Relaxed structures from a DFT study of XeF2 adsorbed on fluorinated monoclinic HfO2(-111), with 18.3 F per nm²

They can include metastable forms and reference structures, such as a clean host or a free molecule. Learned potentials proposed many of the starting structures, and made any amorphous part.

A slab (F50Hf36O48Xe), relaxed in r2SCAN+rVV10 with the first 48 atoms held:
135
Lattice="11.8704 0 0 -4.9449 11.0328 0 0 0 32" pbc="T T F"
F 9.338 1.95 5.002
F 3.736 5.632 5
F -1.868 9.308 5
F 0.893 5.012 5.549
F 6.496 1.331 5.55
F 7.156 8.689 5.55
F 2.478 2.905 5.79
F 8.741 6.584 5.793
F 3.136 10.257 5.793
F -0.059 2.375 5.91
F 6.208 6.051 5.912
F 0.603 9.726 5.913
F 7.902 3.656 6.112
F 2.297 7.333 6.113
F -3.308 11.009 6.113
F 10.588 0.273 6.436
F 4.982 3.952 6.436
F -0.624 7.63 6.437
O 4.238 0.622 6.831
Hf 9.644 2.478 6.787
O -1.368 4.301 6.831
Hf 4.039 6.155 6.787
O 4.898 7.978 6.832
Hf -1.566 9.832 6.787
Hf 6.326 0.195 7.047
Hf 0.721 3.875 7.045
Hf 6.986 7.552 7.046
Hf 3.796 2.488 7.232
Hf -1.809 6.166 7.234
Hf 4.457 9.844 7.234
F 8.348 0.873 7.5
F 2.743 4.551 7.499
F -2.862 8.229 7.502
Hf 0.484 0.349 7.714
Hf 6.749 4.027 7.713
Hf 1.143 7.705 7.713
F 1.806 2.053 7.871
O 5.873 2.157 7.941
F 8.072 5.729 7.873
O 0.267 5.835 7.941
F 2.467 9.407 7.875
O 6.533 9.512 7.942
O -0.677 2.062 8.205
O 5.588 5.74 8.205
O -0.017 9.419 8.206
O 8.494 3.226 8.455
O 2.889 6.904 8.455
O -2.716 10.583 8.455
O 3.812 2.921 9.164
O -1.794 6.589 9.187
O 4.474 10.264 9.174
O 6.603 0.202 9.477
O 0.992 3.885 9.486
O 7.275 7.562 9.511
O 0.216 0.246 9.817
O 6.478 3.934 9.817
O 0.869 7.608 9.819
Hf 5.506 1.971 10.083
Hf -0.109 5.659 10.121
Hf 6.151 9.335 10.112
O 4.203 0.422 10.246
Hf -0.293 2.312 10.286
O -1.393 4.096 10.287
Hf 5.984 6.001 10.31
O 4.866 7.777 10.264
Hf 0.372 9.671 10.29
O 9.628 1.685 10.51
Hf 8.525 3.466 10.508
Hf 2.927 7.147 10.514
O -1.58 9.039 10.544
Hf -2.673 10.829 10.491
O 4.04 5.364 10.552
Hf 8.363 0.129 10.724
Hf 2.745 3.809 10.706
Hf -2.841 7.461 10.751
O 1.76 1.85 10.981
O 8.037 5.521 11.008
O 2.425 9.207 10.977
O 7.234 1.898 11.329
O 1.651 5.585 11.335
O -3.962 9.257 11.369
O 4.421 2.844 11.624
O -1.176 6.522 11.699
O 5.113 10.238 11.656
O -0.277 2.504 12.346
O 0.414 9.978 12.331
O 6.052 6.326 12.355
O 2.615 0.033 12.593
O 8.866 3.647 12.584
O 3.284 7.402 12.618
O 2.37 3.611 12.842
F 6.388 3.769 12.906
O -3.216 7.28 12.93
F 0.816 7.448 12.923
O 3.022 10.993 12.856
F 0.155 0.024 13.147
Hf 1.478 1.762 13.077
Hf 7.754 5.414 13.099
Hf 2.144 9.135 13.059
F 5.494 1.254 13.316
F -0.028 4.864 13.328
F 6.148 8.695 13.434
Hf 4.419 3.299 13.562
Hf -3.584 9.275 13.595
Hf 7.522 1.964 13.704
Hf 1.985 5.598 13.735
Hf -1.105 6.962 13.697
Hf 5.042 10.676 13.664
O -1.535 8.874 13.847
O 4.076 5.189 13.863
O 9.565 1.542 13.973
Hf -1.398 3.316 14.013
Hf -0.734 10.711 14.015
Hf 4.884 7.034 14.063
F -2.273 5.35 14.216
F 3.259 1.792 14.361
F 3.844 9.164 14.379
F 0.373 2.216 14.691
F 6.637 5.869 14.705
F 0.987 9.483 14.678
F 8.187 3.505 14.859
F -2.867 10.727 14.888
F 5.705 2.916 15.022
F 0.409 6.484 14.985
F 2.83 7.01 14.955
F 7.329 0.824 15.215
F 1.95 4.403 15.224
F 7.865 8.426 15.239
F 5.967 10.504 15.329
F -1.174 3.777 15.836
F -1.86 7.101 15.762
F 4.472 0.055 15.859
F 5.193 7.513 15.862
Xe -1.721 8.446 17.397
F -1.569 9.638 18.912

A slab (F50Hf36O48Xe), relaxed in r2SCAN+rVV10 with the first 48 atoms held:
135
Lattice="11.8704 0 0 -4.9449 11.0328 0 0 0 32" pbc="T T F"
F 9.338 1.95 5.002
F 3.736 5.632 5
F -1.868 9.308 5
F 0.893 5.012 5.549
F 6.496 1.331 5.55
F 7.156 8.689 5.55
F 2.478 2.905 5.79
F 8.741 6.584 5.793
F 3.136 10.257 5.793
F -0.059 2.375 5.91
F 6.208 6.051 5.912
F 0.603 9.726 5.913
F 7.902 3.656 6.112
F 2.297 7.333 6.113
F -3.308 11.009 6.113
F 10.588 0.273 6.436
F 4.982 3.952 6.436
F -0.624 7.63 6.437
O 4.238 0.622 6.831
Hf 9.644 2.478 6.787
O -1.368 4.301 6.831
Hf 4.039 6.155 6.787
O 4.898 7.978 6.832
Hf -1.566 9.832 6.787
Hf 6.326 0.195 7.047
Hf 0.721 3.875 7.045
Hf 6.986 7.552 7.046
Hf 3.796 2.488 7.232
Hf -1.809 6.166 7.234
Hf 4.457 9.844 7.234
F 8.348 0.873 7.5
F 2.743 4.551 7.499
F -2.862 8.229 7.502
Hf 0.484 0.349 7.714
Hf 6.749 4.027 7.713
Hf 1.143 7.705 7.713
F 1.806 2.053 7.871
O 5.873 2.157 7.941
F 8.072 5.729 7.873
O 0.267 5.835 7.941
F 2.467 9.407 7.875
O 6.533 9.512 7.942
O -0.677 2.062 8.205
O 5.588 5.74 8.205
O -0.017 9.419 8.206
O 8.494 3.226 8.455
O 2.889 6.904 8.455
O -2.716 10.583 8.455
O 3.811 2.912 9.185
O -1.793 6.585 9.175
O 4.474 10.275 9.165
O 6.596 0.208 9.484
O 1.009 3.888 9.51
O 7.264 7.556 9.48
O 0.212 0.253 9.817
O 6.474 3.93 9.82
O 0.877 7.601 9.817
Hf 5.496 1.98 10.119
Hf -0.114 5.66 10.114
Hf 6.168 9.325 10.086
O 4.863 7.778 10.248
O 4.211 0.417 10.287
Hf -0.285 2.324 10.303
O -1.399 4.101 10.266
Hf 5.978 5.994 10.294
Hf 0.366 9.667 10.284
O 9.643 1.687 10.546
Hf 8.531 3.469 10.514
O 4.025 5.363 10.54
Hf 2.933 7.153 10.495
O -1.584 9.039 10.504
Hf -2.685 10.815 10.505
Hf 8.351 0.132 10.704
Hf 2.767 3.789 10.747
Hf -2.847 7.481 10.729
O 1.768 1.843 10.991
O 8.034 5.526 10.979
O 2.416 9.209 10.978
O 7.255 1.905 11.334
O -3.974 9.251 11.335
O 1.644 5.582 11.372
O 5.083 10.201 11.627
O 4.424 2.839 11.697
O -1.146 6.566 11.659
O 6.024 6.303 12.329
O 0.371 9.849 12.344
O -0.224 2.637 12.352
O 8.886 3.717 12.62
O 3.266 7.4 12.599
O -2.34 11.012 12.588
O 3.029 10.966 12.836
F 0.13 0.081 12.915
O 2.38 3.595 12.918
F 6.421 3.76 12.924
O -3.244 7.308 12.863
Hf 1.487 1.739 13.069
Hf 7.741 5.452 13.062
Hf 2.133 9.121 13.071
F 0.821 7.371 13.188
F 5.561 1.171 13.315
F 6.144 8.602 13.322
F -0.126 5.008 13.43
Hf 2.029 5.588 13.598
Hf 5.08 10.639 13.567
Hf 7.587 1.907 13.734
Hf 4.502 3.278 13.696
Hf -1.226 6.985 13.672
Hf -3.694 9.304 13.718
O 4.072 5.184 13.78
O 9.686 1.499 13.865
Hf 4.867 7.019 14.045
O -1.643 8.888 13.967
Hf -0.746 10.664 14.012
Hf -1.388 3.347 14.058
F 3.307 1.684 14.243
F -2.426 5.47 14.383
F 3.898 9.155 14.368
F 0.394 2.176 14.701
F 6.577 5.784 14.678
F 1.022 9.575 14.691
F 2.793 6.996 14.911
F -2.986 10.82 14.889
F 6.012 2.768 14.976
F 8.436 3.314 14.956
F 6.388 10.263 15.021
F 7.559 0.705 15.218
F 1.58 4.713 15.224
F 8.001 8.158 15.223
F -0.323 6.81 15.349
F 4.438 0.14 15.835
F 3.807 3.554 15.76
F 5.201 7.494 15.84
F -1.064 3.796 15.866
Xe 2.653 2.646 17.305
F 1.639 1.836 18.74

A slab (F50Hf36O48Xe), relaxed in r2SCAN+rVV10 with the first 48 atoms held:
135
Lattice="11.8704 0 0 -4.9449 11.0328 0 0 0 32" pbc="T T F"
F 9.338 1.95 5.002
F 3.736 5.632 5
F -1.868 9.308 5
F 0.893 5.012 5.549
F 6.496 1.331 5.55
F 7.156 8.689 5.55
F 2.478 2.905 5.79
F 8.741 6.584 5.793
F 3.136 10.257 5.793
F -0.059 2.375 5.91
F 6.208 6.051 5.912
F 0.603 9.726 5.913
F 7.902 3.656 6.112
F 2.297 7.333 6.113
F -3.308 11.009 6.113
F 10.588 0.273 6.436
F 4.982 3.952 6.436
F -0.624 7.63 6.437
O 4.238 0.622 6.831
Hf 9.644 2.478 6.787
O -1.368 4.301 6.831
Hf 4.039 6.155 6.787
O 4.898 7.978 6.832
Hf -1.566 9.832 6.787
Hf 6.326 0.195 7.047
Hf 0.721 3.875 7.045
Hf 6.986 7.552 7.046
Hf 3.796 2.488 7.232
Hf -1.809 6.166 7.234
Hf 4.457 9.844 7.234
F 8.348 0.873 7.5
F 2.743 4.551 7.499
F -2.862 8.229 7.502
Hf 0.484 0.349 7.714
Hf 6.749 4.027 7.713
Hf 1.143 7.705 7.713
F 1.806 2.053 7.871
O 5.873 2.157 7.941
F 8.072 5.729 7.873
O 0.267 5.835 7.941
F 2.467 9.407 7.875
O 6.533 9.512 7.942
O -0.677 2.062 8.205
O 5.588 5.74 8.205
O -0.017 9.419 8.206
O 8.494 3.226 8.455
O 2.889 6.904 8.455
O -2.716 10.583 8.455
O 3.812 2.908 9.172
O -1.792 6.598 9.165
O 4.471 10.267 9.188
O 6.615 0.207 9.51
O 0.997 3.879 9.476
O 7.257 7.562 9.487
O 0.209 0.252 9.82
O 6.482 3.924 9.816
O 0.873 7.612 9.817
Hf 5.49 1.98 10.111
Hf -0.099 5.649 10.084
Hf 6.157 9.336 10.122
O -1.402 4.1 10.245
O 4.206 0.422 10.264
Hf -0.288 2.316 10.29
Hf 5.972 5.99 10.286
O 4.872 7.774 10.287
Hf 0.379 9.678 10.31
O 9.63 1.684 10.544
Hf 8.537 3.474 10.491
O 4.023 5.363 10.509
Hf 2.92 7.144 10.508
Hf -2.678 10.825 10.514
O -1.566 9.042 10.552
Hf 2.758 3.806 10.723
Hf -2.86 7.487 10.708
Hf 8.37 0.106 10.751
O 1.765 1.852 10.977
O 8.025 5.527 10.981
O 2.432 9.198 11.007
O 1.629 5.576 11.329
O -3.954 9.262 11.336
O 7.248 1.901 11.368
O -1.184 6.521 11.625
O 4.452 2.884 11.654
O 5.089 10.2 11.7
O -0.247 2.623 12.33
O 5.988 6.182 12.346
O 0.446 10.003 12.356
O 2.624 0.048 12.618
O 8.88 3.71 12.593
O 3.26 7.326 12.584
O -3.236 7.288 12.843
F 0.155 0.093 12.924
O 2.362 3.637 12.855
F 0.783 7.446 12.907
O 3.049 10.957 12.929
Hf 1.483 1.78 13.059
F 6.419 3.701 13.145
Hf 7.743 5.439 13.077
Hf 2.149 9.092 13.098
F -0.111 4.931 13.317
F 6.236 8.541 13.328
F 5.486 1.339 13.432
Hf 7.625 1.92 13.592
Hf -1.186 6.976 13.563
Hf 4.381 3.32 13.663
Hf 1.917 5.641 13.704
Hf -3.621 9.274 13.736
Hf 5.16 10.64 13.699
O 9.673 1.519 13.846
O -1.53 8.866 13.863
Hf -1.395 3.355 14.015
O 3.96 5.219 13.971
Hf 4.867 6.993 14.014
Hf -0.722 10.711 14.063
F 3.99 9.029 14.218
F 3.182 1.809 14.38
F -2.347 5.469 14.361
F 0.326 2.129 14.678
F 6.637 5.892 14.691
F 1.032 9.545 14.705
F 8.34 3.372 14.887
F 2.584 7.179 14.861
F 0.099 6.593 15.023
F 6.673 10.16 14.985
F -2.776 10.686 14.955
F 7.201 1.069 15.236
F 1.724 4.5 15.215
F 8.215 8.079 15.225
F 5.307 3.148 15.328
F 5.091 7.455 15.836
F 4.407 10.783 15.764
F 4.533 0.158 15.862
F -1.137 3.729 15.86
Xe 9.444 1.1 17.4
F 9.554 2.297 18.914

A slab (F50Hf36O48Xe), relaxed in r2SCAN+rVV10 with the first 48 atoms held:
135
Lattice="11.8704 0 0 -4.9449 11.0328 0 0 0 32" pbc="T T F"
F 9.338 1.95 5.002
F 3.736 5.632 5
F -1.868 9.308 5
F 0.893 5.012 5.549
F 6.496 1.331 5.55
F 7.156 8.689 5.55
F 2.478 2.905 5.79
F 8.741 6.584 5.793
F 3.136 10.257 5.793
F -0.059 2.375 5.91
F 6.208 6.051 5.912
F 0.603 9.726 5.913
F 7.902 3.656 6.112
F 2.297 7.333 6.113
F -3.308 11.009 6.113
F 10.588 0.273 6.436
F 4.982 3.952 6.436
F -0.624 7.63 6.437
O 4.238 0.622 6.831
Hf 9.644 2.478 6.787
O -1.368 4.301 6.831
Hf 4.039 6.155 6.787
O 4.898 7.978 6.832
Hf -1.566 9.832 6.787
Hf 6.326 0.195 7.047
Hf 0.721 3.875 7.045
Hf 6.986 7.552 7.046
Hf 3.796 2.488 7.232
Hf -1.809 6.166 7.234
Hf 4.457 9.844 7.234
F 8.348 0.873 7.5
F 2.743 4.551 7.499
F -2.862 8.229 7.502
Hf 0.484 0.349 7.714
Hf 6.749 4.027 7.713
Hf 1.143 7.705 7.713
F 1.806 2.053 7.871
O 5.873 2.157 7.941
F 8.072 5.729 7.873
O 0.267 5.835 7.941
F 2.467 9.407 7.875
O 6.533 9.512 7.942
O -0.677 2.062 8.205
O 5.588 5.74 8.205
O -0.017 9.419 8.206
O 8.494 3.226 8.455
O 2.889 6.904 8.455
O -2.716 10.583 8.455
O 3.81 2.911 9.186
O -1.792 6.586 9.173
O 4.473 10.277 9.165
O 6.597 0.208 9.487
O 1.01 3.885 9.51
O 7.263 7.556 9.477
O 0.213 0.257 9.818
O 6.474 3.93 9.819
O 0.876 7.602 9.816
Hf 5.497 1.981 10.12
Hf -0.114 5.657 10.112
Hf 6.166 9.326 10.084
O 4.863 7.777 10.245
O 4.212 0.419 10.288
Hf -0.281 2.323 10.31
O -1.399 4.1 10.263
Hf 5.977 5.993 10.29
Hf 0.367 9.668 10.287
Hf 8.533 3.469 10.514
O 4.025 5.361 10.544
Hf 2.932 7.151 10.491
O -1.582 9.04 10.51
Hf -2.685 10.821 10.508
O 9.645 1.687 10.552
Hf 8.35 0.132 10.707
Hf -2.847 7.484 10.724
Hf 2.765 3.784 10.75
O 1.772 1.844 11.007
O 8.031 5.529 10.977
O 2.42 9.205 10.982
O 7.256 1.907 11.335
O -3.976 9.253 11.329
O 1.643 5.579 11.368
O 5.081 10.199 11.625
O 4.429 2.845 11.698
O -1.152 6.561 11.655
O 6.019 6.3 12.331
O 0.383 9.86 12.346
O -0.214 2.648 12.355
O 8.889 3.724 12.618
O 3.276 7.388 12.593
O -2.345 11.003 12.584
O 3.03 10.966 12.843
F 0.123 0.092 12.907
O 2.389 3.603 12.929
F 6.421 3.771 12.923
O -3.243 7.315 12.856
Hf 1.489 1.737 13.098
Hf 7.749 5.457 13.059
F 0.816 7.379 13.146
Hf 2.139 9.117 13.078
F 5.576 1.186 13.328
F 6.155 8.609 13.316
F -0.117 5.017 13.434
Hf 2.021 5.598 13.594
Hf 5.08 10.654 13.563
Hf 7.59 1.92 13.736
Hf 4.5 3.284 13.697
Hf -1.223 6.998 13.663
Hf -3.688 9.319 13.704
O 4.07 5.197 13.848
O 9.681 1.511 13.864
Hf 4.871 7.033 14.014
O -1.644 8.896 13.972
Hf -0.738 10.671 14.014
Hf -1.381 3.356 14.063
F 3.331 1.673 14.216
F -2.422 5.486 14.379
F 3.919 9.147 14.361
F 0.373 2.191 14.704
F 6.592 5.806 14.678
F 1.033 9.57 14.691
F 2.737 7.051 14.887
F -3.02 10.857 14.861
F 6.014 2.807 14.985
F 8.435 3.332 14.955
F 6.366 10.27 15.023
F 7.555 0.725 15.225
F 1.6 4.748 15.239
F 7.99 8.178 15.215
F -0.297 6.826 15.329
F 4.433 0.101 15.836
F 3.744 3.423 15.762
F -1.072 3.836 15.862
F 5.131 7.409 15.859
Xe 3.886 4.769 17.395
F 4.04 5.962 18.909
